Relaxed structures from a DFT study of atomic O adsorbed on Ir(111) precovered with 3.1 acac per nm²

They can include metastable forms and reference structures, such as a clean host or a free molecule. Learned potentials proposed many of the starting structures, and made any amorphous part.

A slab (C25H35Ir150O11), relaxed in rev-vdW-DF2 with the first 100 atoms held:
221
Lattice="13.643 0 0 -6.8215 11.8152 0 0 0 30" pbc="T T F"
Ir 1.364 0.788 6
Ir 4.093 0.788 6
Ir 6.821 0.788 6
Ir 9.55 0.788 6
Ir 12.279 0.788 6
Ir 0 3.151 6
Ir 2.729 3.151 6
Ir 5.457 3.151 6
Ir 8.186 3.151 6
Ir 10.914 3.151 6
Ir -1.364 5.514 6
Ir 1.364 5.514 6
Ir 4.093 5.514 6
Ir 6.822 5.514 6
Ir 9.55 5.514 6
Ir -2.729 7.877 6
Ir 0 7.877 6
Ir 2.729 7.877 6
Ir 5.457 7.877 6
Ir 8.186 7.877 6
Ir -4.093 10.24 6
Ir -1.364 10.24 6
Ir 1.364 10.24 6
Ir 4.093 10.24 6
Ir 6.822 10.24 6
Ir 0 0 8.228
Ir 2.729 0 8.228
Ir 5.457 0 8.228
Ir 8.186 0 8.228
Ir 10.914 0 8.228
Ir -1.364 2.363 8.228
Ir 1.364 2.363 8.228
Ir 4.093 2.363 8.228
Ir 6.822 2.363 8.228
Ir 9.55 2.363 8.228
Ir -2.729 4.726 8.228
Ir 0 4.726 8.228
Ir 2.729 4.726 8.228
Ir 5.457 4.726 8.228
Ir 8.186 4.726 8.228
Ir -4.093 7.089 8.228
Ir -1.364 7.089 8.228
Ir 1.364 7.089 8.228
Ir 4.093 7.089 8.228
Ir 6.821 7.089 8.228
Ir -5.457 9.452 8.228
Ir -2.729 9.452 8.228
Ir 0 9.452 8.228
Ir 2.729 9.452 8.228
Ir 5.457 9.452 8.228
Ir 0 1.575 10.456
Ir 2.729 1.575 10.456
Ir 5.457 1.575 10.456
Ir 8.186 1.575 10.456
Ir 10.914 1.575 10.456
Ir -1.364 3.938 10.456
Ir 1.364 3.938 10.456
Ir 4.093 3.938 10.456
Ir 6.822 3.938 10.456
Ir 9.55 3.938 10.456
Ir -2.729 6.301 10.456
Ir 0 6.301 10.456
Ir 2.729 6.301 10.456
Ir 5.457 6.301 10.456
Ir 8.186 6.301 10.456
Ir -4.093 8.665 10.456
Ir -1.364 8.665 10.456
Ir 1.364 8.665 10.456
Ir 4.093 8.665 10.456
Ir 6.821 8.665 10.456
Ir -5.457 11.027 10.456
Ir -2.729 11.027 10.456
Ir 0 11.027 10.456
Ir 2.729 11.027 10.456
Ir 5.457 11.027 10.456
Ir 1.364 0.788 12.684
Ir 4.093 0.788 12.684
Ir 6.821 0.788 12.684
Ir 9.55 0.788 12.684
Ir 12.279 0.788 12.684
Ir 0 3.151 12.684
Ir 2.729 3.151 12.684
Ir 5.457 3.151 12.684
Ir 8.186 3.151 12.684
Ir 10.914 3.151 12.684
Ir -1.364 5.514 12.684
Ir 1.364 5.514 12.684
Ir 4.093 5.514 12.684
Ir 6.822 5.514 12.684
Ir 9.55 5.514 12.684
Ir -2.729 7.877 12.684
Ir 0 7.877 12.684
Ir 2.729 7.877 12.684
Ir 5.457 7.877 12.684
Ir 8.186 7.877 12.684
Ir -4.093 10.24 12.684
Ir -1.364 10.24 12.684
Ir 1.364 10.24 12.684
Ir 4.093 10.24 12.684
Ir 6.822 10.24 12.684
Ir 8.186 0.002 14.902
Ir 10.901 0.002 14.926
Ir 13.629 0.008 14.943
Ir -1.367 2.392 14.94
Ir 1.339 2.352 14.904
Ir 4.096 2.37 14.892
Ir 6.831 2.363 14.908
Ir 9.545 2.365 14.927
Ir 2.731 4.735 14.904
Ir 5.448 4.725 14.928
Ir 8.182 4.71 14.899
Ir 10.902 4.725 14.917
Ir -0.008 4.753 14.927
Ir -4.093 7.106 14.895
Ir -1.364 7.091 14.896
Ir 1.366 7.103 14.923
Ir 4.089 7.083 14.904
Ir 6.807 7.078 14.894
Ir -2.728 9.449 14.925
Ir -0.008 9.44 14.884
Ir -5.449 9.462 14.902
Ir 2.722 9.47 14.883
Ir 5.456 9.476 14.886
Ir -4.096 11.801 14.907
Ir -1.368 11.792 14.924
Ir 2.74 1.6 17.045
Ir 1.368 3.909 17.047
Ir 8.188 6.321 17.035
Ir 6.811 8.637 17.04
Ir 4.134 8.656 17.035
Ir 5.443 1.543 17.05
Ir 0.024 1.601 17.136
Ir 8.191 1.576 17.095
Ir 10.931 1.587 17.101
Ir 4.104 3.901 17.117
Ir 6.822 3.93 17.141
Ir 9.547 3.936 17.113
Ir -1.349 3.998 17.134
Ir -2.76 6.303 17.097
Ir 0.083 6.334 17.09
Ir 2.757 6.316 17.143
Ir 5.489 6.309 17.131
Ir -4.092 8.653 17.098
Ir 1.402 8.687 17.098
Ir -5.436 11.029 17.138
Ir -2.681 11.014 17.127
Ir -0.019 11.022 17.121
Ir 5.475 10.966 17.099
Ir -1.366 8.595 17.195
Ir 2.833 11.077 17.345
O 1.293 10.223 18.452
C -2.368 6.554 19.128
O -0.012 6.848 19.061
C -1.193 7.576 19.135
O 5.092 10.877 19.116
C 10.971 1.259 19.162
O 7.956 1.575 19.23
C 3.885 11.539 19.232
O -0.272 1.628 19.254
C 6.951 3.765 19.303
O 3.756 3.986 19.292
O 9.332 4.149 19.283
O -1.489 4.287 19.263
C 2.944 6.266 19.293
O 5.339 6.491 19.291
O -4.384 8.714 19.258
C -5.28 10.951 19.298
O -2.89 11.264 19.287
C 2.808 4.807 19.532
C 7.001 2.322 19.607
H -3.231 7 19.64
C -5.324 9.507 19.579
H 10.154 1.802 19.66
H 6.061 4.226 19.742
C 8.181 4.454 19.714
H 2.094 6.806 19.729
H -6.152 11.449 19.73
C -4.025 11.575 19.739
C 12.26 1.554 19.83
C -1.96 5.307 19.821
C 4.229 6.734 19.828
H 1.335 3.314 20.05
H -0.317 9.281 20.12
H 0.779 5.02 20.197
H 6.994 7.95 20.21
C 1.625 4.336 20.33
C -1.152 8.581 20.272
H -2.09 9.149 20.323
H 2.827 10.006 20.33
H 5.81 0.707 20.363
H 2.967 1.762 20.426
H 6.325 9.613 20.369
C 3.09 11.066 20.436
C 7.224 8.991 20.463
H 2.16 11.639 20.534
C 6.026 1.759 20.596
H 5.104 2.35 20.611
H 8.727 6.331 20.614
C 8.101 5.455 20.834
C 2.747 0.769 20.853
H 4.239 8.542 20.937
H 7.068 5.772 21.008
C 4.233 7.459 21.144
H -0.993 8.054 21.233
H 1.766 0.8 21.34
C 12.297 1.646 21.332
C -1.994 5.286 21.327
H 1.921 4.341 21.399
H 3.698 11.193 21.351
H 7.583 9.035 21.512
H 3.534 0.544 21.588
H 6.491 1.809 21.6
H 12.497 0.632 21.724
H 11.334 1.975 21.742
H -0.535 2.309 21.661
H -2.276 4.291 21.695
H -0.978 5.511 21.694
H -2.675 6.046 21.727
H 3.338 7.231 21.737
H 5.144 7.226 21.712
H 8.488 4.979 21.753

A slab (C25H35Ir150O11), relaxed in rev-vdW-DF2 with the first 100 atoms held:
221
Lattice="13.643 0 0 -6.8215 11.8152 0 0 0 30" pbc="T T F"
Ir 1.364 0.788 6
Ir 4.093 0.788 6
Ir 6.821 0.788 6
Ir 9.55 0.788 6
Ir 12.279 0.788 6
Ir 0 3.151 6
Ir 2.729 3.151 6
Ir 5.457 3.151 6
Ir 8.186 3.151 6
Ir 10.914 3.151 6
Ir -1.364 5.514 6
Ir 1.364 5.514 6
Ir 4.093 5.514 6
Ir 6.822 5.514 6
Ir 9.55 5.514 6
Ir -2.729 7.877 6
Ir 0 7.877 6
Ir 2.729 7.877 6
Ir 5.457 7.877 6
Ir 8.186 7.877 6
Ir -4.093 10.24 6
Ir -1.364 10.24 6
Ir 1.364 10.24 6
Ir 4.093 10.24 6
Ir 6.822 10.24 6
Ir 0 0 8.228
Ir 2.729 0 8.228
Ir 5.457 0 8.228
Ir 8.186 0 8.228
Ir 10.914 0 8.228
Ir -1.364 2.363 8.228
Ir 1.364 2.363 8.228
Ir 4.093 2.363 8.228
Ir 6.822 2.363 8.228
Ir 9.55 2.363 8.228
Ir -2.729 4.726 8.228
Ir 0 4.726 8.228
Ir 2.729 4.726 8.228
Ir 5.457 4.726 8.228
Ir 8.186 4.726 8.228
Ir -4.093 7.089 8.228
Ir -1.364 7.089 8.228
Ir 1.364 7.089 8.228
Ir 4.093 7.089 8.228
Ir 6.821 7.089 8.228
Ir -5.457 9.452 8.228
Ir -2.729 9.452 8.228
Ir 0 9.452 8.228
Ir 2.729 9.452 8.228
Ir 5.457 9.452 8.228
Ir 0 1.575 10.456
Ir 2.729 1.575 10.456
Ir 5.457 1.575 10.456
Ir 8.186 1.575 10.456
Ir 10.914 1.575 10.456
Ir -1.364 3.938 10.456
Ir 1.364 3.938 10.456
Ir 4.093 3.938 10.456
Ir 6.822 3.938 10.456
Ir 9.55 3.938 10.456
Ir -2.729 6.301 10.456
Ir 0 6.301 10.456
Ir 2.729 6.301 10.456
Ir 5.457 6.301 10.456
Ir 8.186 6.301 10.456
Ir -4.093 8.665 10.456
Ir -1.364 8.665 10.456
Ir 1.364 8.665 10.456
Ir 4.093 8.665 10.456
Ir 6.821 8.665 10.456
Ir -5.457 11.027 10.456
Ir -2.729 11.027 10.456
Ir 0 11.027 10.456
Ir 2.729 11.027 10.456
Ir 5.457 11.027 10.456
Ir 1.364 0.788 12.684
Ir 4.093 0.788 12.684
Ir 6.821 0.788 12.684
Ir 9.55 0.788 12.684
Ir 12.279 0.788 12.684
Ir 0 3.151 12.684
Ir 2.729 3.151 12.684
Ir 5.457 3.151 12.684
Ir 8.186 3.151 12.684
Ir 10.914 3.151 12.684
Ir -1.364 5.514 12.684
Ir 1.364 5.514 12.684
Ir 4.093 5.514 12.684
Ir 6.822 5.514 12.684
Ir 9.55 5.514 12.684
Ir -2.729 7.877 12.684
Ir 0 7.877 12.684
Ir 2.729 7.877 12.684
Ir 5.457 7.877 12.684
Ir 8.186 7.877 12.684
Ir -4.093 10.24 12.684
Ir -1.364 10.24 12.684
Ir 1.364 10.24 12.684
Ir 4.093 10.24 12.684
Ir 6.822 10.24 12.684
Ir 2.71 0.013 14.935
Ir 10.917 0.014 14.919
Ir 6.806 2.35 14.88
Ir -1.367 2.374 14.925
Ir 1.359 2.379 14.926
Ir 4.082 2.351 14.896
Ir 9.559 2.372 14.899
Ir -2.721 4.726 14.911
Ir 0.005 4.734 14.905
Ir 2.72 4.721 14.897
Ir 5.461 4.734 14.891
Ir 8.191 4.731 14.9
Ir -1.346 7.123 14.94
Ir 1.371 7.106 14.89
Ir 4.087 7.083 14.908
Ir 6.819 7.092 14.893
Ir 9.538 7.09 14.93
Ir -2.755 9.438 14.943
Ir 5.432 9.444 14.932
Ir -5.463 9.475 14.931
Ir 0 9.462 14.942
Ir 2.73 9.453 14.896
Ir -1.376 11.807 14.898
Ir 1.348 11.804 14.89
Ir 6.798 11.801 14.937
Ir 8.188 1.582 17.023
Ir 6.818 3.879 17.049
Ir -0.005 1.569 17.101
Ir 2.787 1.609 17.083
Ir 10.92 1.585 17.119
Ir -1.355 3.94 17.097
Ir 4.175 3.916 17.058
Ir 9.555 3.93 17.144
Ir 2.765 6.247 17.11
Ir 8.199 6.22 17.091
Ir -2.691 6.319 17.055
Ir 0.004 6.334 17.126
Ir -4.132 8.633 17.143
Ir 4.093 8.566 17.077
Ir 6.817 8.657 17.086
Ir -5.469 11.037 17.125
Ir -2.735 11.018 17.087
Ir 5.419 11.002 17.125
Ir 0.052 11.052 17.09
Ir 2.725 11.053 17.086
Ir 5.473 1.531 17.21
Ir 5.498 6.279 17.177
Ir -1.347 8.655 17.151
Ir 1.423 8.698 17.199
Ir 1.377 3.843 17.336
O 1.358 5.594 18.45
O 3.629 8.408 19.05
C 5.58 0.484 19.14
O 2.684 1.971 19.084
O 7.677 6.018 19.06
C 6.45 6.666 19.121
C 6.744 8.197 19.122
C 2.411 9.068 19.135
C 2.71 10.596 19.121
C -2.405 11.265 19.131
O -0.052 11.592 19.074
C 0.314 1.723 19.16
C 1.524 2.705 19.222
O -1.489 4.168 19.243
O -5.634 11.271 19.248
O 10.637 1.659 19.283
C 9.759 3.903 19.307
O -4.494 8.594 19.274
O -1.532 8.991 19.265
O 5.113 10.96 19.25
C -2.629 4.652 19.54
H 5.923 8.729 19.625
H 1.894 11.134 19.625
H -3.285 11.701 19.627
H -0.556 2.168 19.665
H 8.9 4.433 19.735
C 0.707 0.459 19.827
C 9.839 2.513 19.764
C 8.032 8.454 19.825
C -1.996 10.012 19.822
C 4 10.839 19.814
H 6.345 2.259 20.099
H 5.439 5.04 20.103
H 1.347 7.468 20.116
C 5.578 6.122 20.239
H -3.615 6.439 20.232
H -1.815 6.535 20.193
H 4.598 6.619 20.236
C 5.562 1.507 20.263
H 4.587 2.01 20.295
H 2.451 4.307 20.33
C 1.569 8.533 20.278
C 1.592 3.628 20.425
C -2.68 5.888 20.394
H 0.628 9.089 20.355
H 0.674 4.222 20.517
H 8.436 1.188 20.696
C 9.017 2.088 20.95
H 5.749 1.008 21.235
H 6.064 6.288 21.221
H 2.126 8.627 21.23
C 0.671 0.402 21.329
H 8.338 2.881 21.284
H 1.73 3.025 21.341
C 8.025 8.447 21.329
C -2.057 9.976 21.323
C 4.021 10.804 21.318
H -2.648 5.566 21.454
H 4.276 9.772 21.619
H 1.647 0.766 21.698
H -0.104 1.061 21.74
H 8.055 7.393 21.656
H -2.036 8.943 21.694
H 7.096 8.882 21.724
H -4.74 8.963 21.735
H -2.943 10.511 21.694
H -1.169 10.508 21.709
H 3.04 11.046 21.745
H -6.287 11.187 21.68
H 4.791 11.478 21.714
H 9.7 1.829 21.776

A slab (C25H35Ir150O11), relaxed in rev-vdW-DF2 with the first 100 atoms held:
221
Lattice="13.643 0 0 -6.8215 11.8152 0 0 0 30" pbc="T T F"
Ir 1.364 0.788 6
Ir 4.093 0.788 6
Ir 6.821 0.788 6
Ir 9.55 0.788 6
Ir 12.279 0.788 6
Ir 0 3.151 6
Ir 2.729 3.151 6
Ir 5.457 3.151 6
Ir 8.186 3.151 6
Ir 10.914 3.151 6
Ir -1.364 5.514 6
Ir 1.364 5.514 6
Ir 4.093 5.514 6
Ir 6.822 5.514 6
Ir 9.55 5.514 6
Ir -2.729 7.877 6
Ir 0 7.877 6
Ir 2.729 7.877 6
Ir 5.457 7.877 6
Ir 8.186 7.877 6
Ir -4.093 10.24 6
Ir -1.364 10.24 6
Ir 1.364 10.24 6
Ir 4.093 10.24 6
Ir 6.822 10.24 6
Ir 0 0 8.228
Ir 2.729 0 8.228
Ir 5.457 0 8.228
Ir 8.186 0 8.228
Ir 10.914 0 8.228
Ir -1.364 2.363 8.228
Ir 1.364 2.363 8.228
Ir 4.093 2.363 8.228
Ir 6.822 2.363 8.228
Ir 9.55 2.363 8.228
Ir -2.729 4.726 8.228
Ir 0 4.726 8.228
Ir 2.729 4.726 8.228
Ir 5.457 4.726 8.228
Ir 8.186 4.726 8.228
Ir -4.093 7.089 8.228
Ir -1.364 7.089 8.228
Ir 1.364 7.089 8.228
Ir 4.093 7.089 8.228
Ir 6.821 7.089 8.228
Ir -5.457 9.452 8.228
Ir -2.729 9.452 8.228
Ir 0 9.452 8.228
Ir 2.729 9.452 8.228
Ir 5.457 9.452 8.228
Ir 0 1.575 10.456
Ir 2.729 1.575 10.456
Ir 5.457 1.575 10.456
Ir 8.186 1.575 10.456
Ir 10.914 1.575 10.456
Ir -1.364 3.938 10.456
Ir 1.364 3.938 10.456
Ir 4.093 3.938 10.456
Ir 6.822 3.938 10.456
Ir 9.55 3.938 10.456
Ir -2.729 6.301 10.456
Ir 0 6.301 10.456
Ir 2.729 6.301 10.456
Ir 5.457 6.301 10.456
Ir 8.186 6.301 10.456
Ir -4.093 8.665 10.456
Ir -1.364 8.665 10.456
Ir 1.364 8.665 10.456
Ir 4.093 8.665 10.456
Ir 6.821 8.665 10.456
Ir -5.457 11.027 10.456
Ir -2.729 11.027 10.456
Ir 0 11.027 10.456
Ir 2.729 11.027 10.456
Ir 5.457 11.027 10.456
Ir 1.364 0.788 12.684
Ir 4.093 0.788 12.684
Ir 6.821 0.788 12.684
Ir 9.55 0.788 12.684
Ir 12.279 0.788 12.684
Ir 0 3.151 12.684
Ir 2.729 3.151 12.684
Ir 5.457 3.151 12.684
Ir 8.186 3.151 12.684
Ir 10.914 3.151 12.684
Ir -1.364 5.514 12.684
Ir 1.364 5.514 12.684
Ir 4.093 5.514 12.684
Ir 6.822 5.514 12.684
Ir 9.55 5.514 12.684
Ir -2.729 7.877 12.684
Ir 0 7.877 12.684
Ir 2.729 7.877 12.684
Ir 5.457 7.877 12.684
Ir 8.186 7.877 12.684
Ir -4.093 10.24 12.684
Ir -1.364 10.24 12.684
Ir 1.364 10.24 12.684
Ir 4.093 10.24 12.684
Ir 6.822 10.24 12.684
Ir -0.003 0.018 14.881
Ir 10.91 0.019 14.888
Ir 6.823 2.347 14.916
Ir -1.371 2.375 14.895
Ir 1.368 2.367 14.905
Ir 4.089 2.373 14.882
Ir 0.022 4.724 14.937
Ir 2.73 4.73 14.897
Ir 5.463 4.725 14.896
Ir -2.734 4.751 14.944
Ir -1.339 7.075 14.946
Ir 1.366 7.114 14.932
Ir 4.118 7.081 14.925
Ir 6.831 7.08 14.9
Ir -5.438 9.438 14.896
Ir 2.751 9.436 14.93
Ir 5.46 9.449 14.887
Ir -2.725 9.462 14.925
Ir 0.009 9.463 14.934
Ir -4.086 11.81 14.889
Ir -1.366 11.811 14.896
Ir 1.365 11.808 14.902
Ir 9.546 2.361 14.951
Ir 8.208 4.719 14.954
Ir -4.088 7.089 14.951
Ir -5.527 11.028 17.042
Ir 5.457 11.021 17.023
Ir 2.681 1.531 17.097
Ir 10.898 1.518 17.088
Ir 5.43 1.624 17.103
Ir -1.366 3.943 17.09
Ir 1.368 3.85 17.081
Ir 6.797 3.873 17.066
Ir 5.454 6.221 17.077
Ir -2.741 6.309 17.144
Ir 0.04 6.284 17.14
Ir 2.735 6.314 17.085
Ir -4.147 8.684 17.089
Ir -1.362 8.657 17.098
Ir 1.372 8.688 17.125
Ir 4.126 8.655 17.122
Ir 6.822 8.682 17.087
Ir -0.058 11.04 17.078
Ir 2.752 11.022 17.092
Ir 8.14 1.513 17.21
Ir -0.038 1.565 17.184
Ir 9.54 3.934 17.167
Ir 4.045 3.96 17.194
Ir 8.121 6.3 17.225
Ir -2.761 10.927 17.322
O 4.076 0.864 18.431
C 8.005 0.42 19.145
O 11.433 1.313 19.055
C -0.99 1.968 19.123
C -1.289 3.497 19.129
O 1.854 3.701 19.054
C 3.083 4.341 19.127
C 2.807 5.877 19.124
O 5.883 6.095 19.056
C 6.851 8.273 19.134
O -4.036 9.066 19.089
C 2.383 11.242 19.134
O 0.025 11.48 19.055
C 7.1 6.737 19.152
C -1.669 8.841 19.156
C -2.884 9.811 19.218
O 9.946 3.863 19.273
O 0.405 6.263 19.274
O -2.516 6.562 19.265
O 4.46 8.702 19.267
O 1.54 8.958 19.251
H -0.47 4.034 19.632
H 3.636 6.399 19.625
H 7.697 8.781 19.62
H 3.254 11.687 19.639
H -0.806 9.308 19.652
C 11.062 3.748 19.828
C 1.525 6.141 19.826
C -2.037 7.572 19.832
C 5.593 8.649 19.809
C 1.975 9.988 19.818
H 0.047 0.353 20.095
H 7.082 2.092 20.143
H 4.091 2.704 20.099
C -0.116 1.431 20.243
C 3.949 3.785 20.244
H 8.1 5.135 20.192
C 7.939 1.417 20.286
H 0.855 1.944 20.251
H 8.858 2.013 20.334
H 4.924 4.29 20.259
C 7.92 6.212 20.315
H -3.813 11.41 20.33
H 8.884 6.732 20.372
C -2.946 10.739 20.416
H -2.032 11.343 20.487
H 7.802 0.885 21.247
H -0.615 1.58 21.221
H 3.45 3.937 21.221
C 11.053 3.767 21.332
C 1.538 6.145 21.329
H 7.364 6.367 21.261
C -1.959 7.516 21.333
C 5.667 9.021 21.263
C 1.968 9.973 21.322
H 6.117 10.027 21.332
H -3.064 10.139 21.337
H 1.007 10.409 21.649
H 10.963 2.722 21.677
H -1.649 4.165 21.733
H 10.191 4.332 21.711
H 1.47 5.093 21.661
H -1.831 6.486 21.683
H 2.482 6.549 21.718
H 0.681 6.694 21.736
H -2.917 7.897 21.73
H -1.161 8.165 21.717
H 2.033 8.948 21.707
H 4.672 9.043 21.722
H 2.771 10.597 21.734
H 6.332 8.335 21.807

A slab (C25H35Ir150O10), relaxed in rev-vdW-DF2 with the first 100 atoms held:
220
Lattice="13.643 0 0 -6.8215 11.8152 0 0 0 30" pbc="T T F"
Ir 1.364 0.788 6
Ir 4.093 0.788 6
Ir 6.821 0.788 6
Ir 9.55 0.788 6
Ir 12.279 0.788 6
Ir 0 3.151 6
Ir 2.729 3.151 6
Ir 5.457 3.151 6
Ir 8.186 3.151 6
Ir 10.914 3.151 6
Ir -1.364 5.514 6
Ir 1.364 5.514 6
Ir 4.093 5.514 6
Ir 6.822 5.514 6
Ir 9.55 5.514 6
Ir -2.729 7.877 6
Ir 0 7.877 6
Ir 2.729 7.877 6
Ir 5.457 7.877 6
Ir 8.186 7.877 6
Ir -4.093 10.24 6
Ir -1.364 10.24 6
Ir 1.364 10.24 6
Ir 4.093 10.24 6
Ir 6.822 10.24 6
Ir 0 0 8.228
Ir 2.729 0 8.228
Ir 5.457 0 8.228
Ir 8.186 0 8.228
Ir 10.914 0 8.228
Ir -1.364 2.363 8.228
Ir 1.364 2.363 8.228
Ir 4.093 2.363 8.228
Ir 6.822 2.363 8.228
Ir 9.55 2.363 8.228
Ir -2.729 4.726 8.228
Ir 0 4.726 8.228
Ir 2.729 4.726 8.228
Ir 5.457 4.726 8.228
Ir 8.186 4.726 8.228
Ir -4.093 7.089 8.228
Ir -1.364 7.089 8.228
Ir 1.364 7.089 8.228
Ir 4.093 7.089 8.228
Ir 6.821 7.089 8.228
Ir -5.457 9.452 8.228
Ir -2.729 9.452 8.228
Ir 0 9.452 8.228
Ir 2.729 9.452 8.228
Ir 5.457 9.452 8.228
Ir 0 1.575 10.456
Ir 2.729 1.575 10.456
Ir 5.457 1.575 10.456
Ir 8.186 1.575 10.456
Ir 10.914 1.575 10.456
Ir -1.364 3.938 10.456
Ir 1.364 3.938 10.456
Ir 4.093 3.938 10.456
Ir 6.822 3.938 10.456
Ir 9.55 3.938 10.456
Ir -2.729 6.301 10.456
Ir 0 6.301 10.456
Ir 2.729 6.301 10.456
Ir 5.457 6.301 10.456
Ir 8.186 6.301 10.456
Ir -4.093 8.665 10.456
Ir -1.364 8.665 10.456
Ir 1.364 8.665 10.456
Ir 4.093 8.665 10.456
Ir 6.821 8.665 10.456
Ir -5.457 11.027 10.456
Ir -2.729 11.027 10.456
Ir 0 11.027 10.456
Ir 2.729 11.027 10.456
Ir 5.457 11.027 10.456
Ir 1.364 0.788 12.684
Ir 4.093 0.788 12.684
Ir 6.821 0.788 12.684
Ir 9.55 0.788 12.684
Ir 12.279 0.788 12.684
Ir 0 3.151 12.684
Ir 2.729 3.151 12.684
Ir 5.457 3.151 12.684
Ir 8.186 3.151 12.684
Ir 10.914 3.151 12.684
Ir -1.364 5.514 12.684
Ir 1.364 5.514 12.684
Ir 4.093 5.514 12.684
Ir 6.822 5.514 12.684
Ir 9.55 5.514 12.684
Ir -2.729 7.877 12.684
Ir 0 7.877 12.684
Ir 2.729 7.877 12.684
Ir 5.457 7.877 12.684
Ir 8.186 7.877 12.684
Ir -4.093 10.24 12.684
Ir -1.364 10.24 12.684
Ir 1.364 10.24 12.684
Ir 4.093 10.24 12.684
Ir 6.822 10.24 12.684
Ir -0.002 0.019 14.881
Ir 10.912 0.022 14.891
Ir -1.37 2.378 14.898
Ir 1.357 2.372 14.894
Ir 4.089 2.373 14.896
Ir 6.834 2.352 14.903
Ir 9.552 2.368 14.95
Ir 0.021 4.731 14.937
Ir 2.731 4.73 14.898
Ir 5.461 4.724 14.902
Ir -1.337 7.078 14.945
Ir 1.369 7.115 14.937
Ir 4.118 7.081 14.93
Ir 6.829 7.082 14.904
Ir -5.44 9.44 14.892
Ir -2.723 9.446 14.898
Ir 2.754 9.436 14.932
Ir 0.017 9.47 14.934
Ir 5.459 9.45 14.89
Ir -4.085 11.805 14.889
Ir -1.363 11.805 14.895
Ir 1.369 11.813 14.899
Ir 8.21 4.723 14.958
Ir -2.733 4.759 14.953
Ir -4.09 7.09 14.955
Ir 5.462 11.026 17.024
Ir -5.498 11.062 17.042
Ir 2.71 1.523 17.05
Ir 10.898 1.524 17.088
Ir 5.402 1.586 17.059
Ir -1.362 3.949 17.093
Ir 1.363 3.854 17.086
Ir 6.797 3.873 17.072
Ir 5.45 6.215 17.082
Ir 0.034 6.294 17.139
Ir 2.739 6.302 17.087
Ir -4.153 8.696 17.087
Ir -1.356 8.673 17.089
Ir 1.377 8.694 17.127
Ir 4.125 8.658 17.127
Ir 6.822 8.695 17.085
Ir 2.75 11.024 17.09
Ir -0.076 11.064 17.081
Ir 8.151 1.526 17.222
Ir -0.048 1.572 17.205
Ir 4.051 3.919 17.211
Ir 9.536 3.938 17.172
Ir -2.739 6.338 17.152
Ir 8.122 6.308 17.228
Ir -2.764 10.996 17.197
C 8.02 0.456 19.143
O 11.413 1.337 19.06
C -1.007 1.985 19.133
C -1.29 3.516 19.136
O 1.853 3.686 19.057
C 3.08 4.33 19.133
C 2.8 5.865 19.128
O 5.882 6.106 19.059
C 6.856 8.285 19.133
C -1.696 8.955 19.129
O -4.048 9.219 19.057
C -2.881 9.966 19.13
C 2.378 11.252 19.131
O 0.021 11.541 19.056
C 7.099 6.748 19.153
O 9.948 3.898 19.276
O 0.397 6.267 19.266
O -2.535 6.666 19.276
O 4.463 8.707 19.268
O 1.525 8.973 19.252
H -0.464 4.043 19.635
H 3.626 6.391 19.632
H 7.703 8.792 19.617
H -0.827 9.408 19.628
H 3.256 11.685 19.635
C 11.066 3.794 19.831
C 1.513 6.134 19.823
C -2.093 7.702 19.828
C 5.598 8.666 19.807
C 1.957 10.005 19.818
H 0.021 0.366 20.11
H 7.15 2.156 20.144
H 4.084 2.704 20.125
H -3.797 11.643 20.122
H 8.093 5.148 20.201
C -0.141 1.445 20.258
C 7.978 1.447 20.291
H 0.83 1.957 20.274
C 3.942 3.786 20.259
H 4.919 4.287 20.27
C 7.914 6.226 20.32
C -2.926 10.984 20.255
H -2.009 11.588 20.262
H 8.919 2.006 20.352
H 8.879 6.743 20.382
H 7.811 0.914 21.247
H -0.648 1.594 21.232
H 3.443 3.95 21.235
H -3.028 10.47 21.232
C 11.067 3.864 21.332
C 1.513 6.145 21.327
H 7.354 6.384 21.264
C -2.05 7.695 21.33
C 5.675 9.057 21.255
C 1.937 9.994 21.322
H 6.164 10.046 21.315
H 0.977 10.437 21.641
H 11.042 2.829 21.717
H -1.654 4.329 21.706
H 10.179 4.394 21.701
H 1.476 5.093 21.665
H 2.44 6.581 21.722
H -2.054 6.672 21.725
H 0.634 6.669 21.72
H -2.956 8.214 21.692
H -1.183 8.257 21.702
H 1.993 8.969 21.71
H 4.679 9.121 21.707
H 2.741 10.614 21.738
H 6.31 8.354 21.814
